Relaxed structures from a DFT study of the reaction Ga (adatom) + Al (top layer) → Ga (top layer) + Al (adatom) (an adatom's exchange into the top layer) on clean AlN(11-20)

They can include metastable forms and reference structures, such as a clean host or a free molecule. Learned potentials proposed many of the starting structures, and made any amorphous part.

A slab (Al40GaH16N40, net moment 1 μB), relaxed in r2SCAN+rVV10 with the first 32 atoms held:
97
Lattice="10.7519 0 0 0 9.9456 0 0 0 22.5" pbc="T T F"
H 3.729 1.994 6
H 9.105 1.994 6
H 1.647 4.48 6
H 7.022 4.48 6
H 3.729 6.966 6
H 9.105 6.966 6
H 1.647 9.453 6
H 7.022 9.453 6
H 1.376 2.213 6.469
H 6.752 2.213 6.469
H 4 4.699 6.469
H 9.376 4.699 6.469
H 1.376 7.186 6.469
H 6.752 7.186 6.469
H 4 9.672 6.469
H 9.376 9.672 6.469
Al 0.896 0 7.3
Al 6.272 0 7.3
N 0.896 1.898 7.3
N 6.272 1.898 7.3
Al 4.48 2.486 7.3
Al 9.856 2.486 7.3
N 4.48 4.385 7.3
N 9.856 4.385 7.3
Al 0.896 4.973 7.3
Al 6.272 4.973 7.3
N 0.896 6.871 7.3
N 6.272 6.871 7.3
Al 4.48 7.459 7.3
Al 9.856 7.459 7.3
N 4.48 9.357 7.3
N 9.856 9.357 7.3
Al 3.558 0.023 8.846
Al 8.941 0.018 8.85
Al 1.815 2.509 8.846
Al 7.195 2.511 8.841
Al 3.557 4.994 8.845
Al 8.939 5 8.845
Al 7.197 7.478 8.842
N 3.598 1.91 8.863
N 8.974 1.907 8.861
N 1.777 4.398 8.863
N 7.152 4.401 8.864
N 3.595 6.883 8.864
N 8.981 6.889 8.872
Al 1.811 7.482 8.852
N 1.778 9.37 8.866
N 7.155 9.365 8.864
Al 0.891 0.015 10.405
Al 6.261 0.02 10.387
N 0.916 1.916 10.396
N 6.283 1.914 10.385
Al 4.488 2.501 10.394
Al 9.872 2.501 10.39
N 4.457 4.4 10.396
N 9.849 4.398 10.38
Al 0.889 4.995 10.399
Al 6.251 4.982 10.398
N 0.922 6.892 10.409
N 6.267 6.886 10.393
Al 4.476 7.48 10.393
Al 9.879 7.477 10.428
N 4.466 9.376 10.397
N 9.849 9.375 10.397
N 8.961 1.906 11.948
N 7.158 4.384 11.945
N 8.944 6.861 11.943
Al 7.207 7.477 11.918
Al 8.968 0.008 11.998
N 3.586 1.897 11.965
Al 1.805 2.507 11.995
Al 7.187 2.495 11.974
N 1.787 4.402 11.968
Al 3.569 4.982 11.999
Al 8.949 4.974 11.966
N 3.601 6.877 11.979
Al 1.782 7.469 12.035
N 1.802 9.363 11.976
N 7.172 9.362 11.96
Al 3.578 9.944 12.004
Al 0.755 0.132 13.329
Al 6.132 0.139 13.307
Al 4.616 2.602 13.322
Al 10.009 2.58 13.324
Al 0.723 5.097 13.335
Al 4.656 7.548 13.321
Al 6.171 4.934 13.42
N 0.914 1.903 13.49
N 6.264 1.905 13.472
N 4.471 4.374 13.491
N 9.841 4.354 13.466
N 6.345 6.83 13.522
N 0.912 6.857 13.535
N 4.524 9.313 13.489
N 9.859 9.435 13.509
Ga 9.902 7.562 13.64
Al 7.809 6.524 14.722
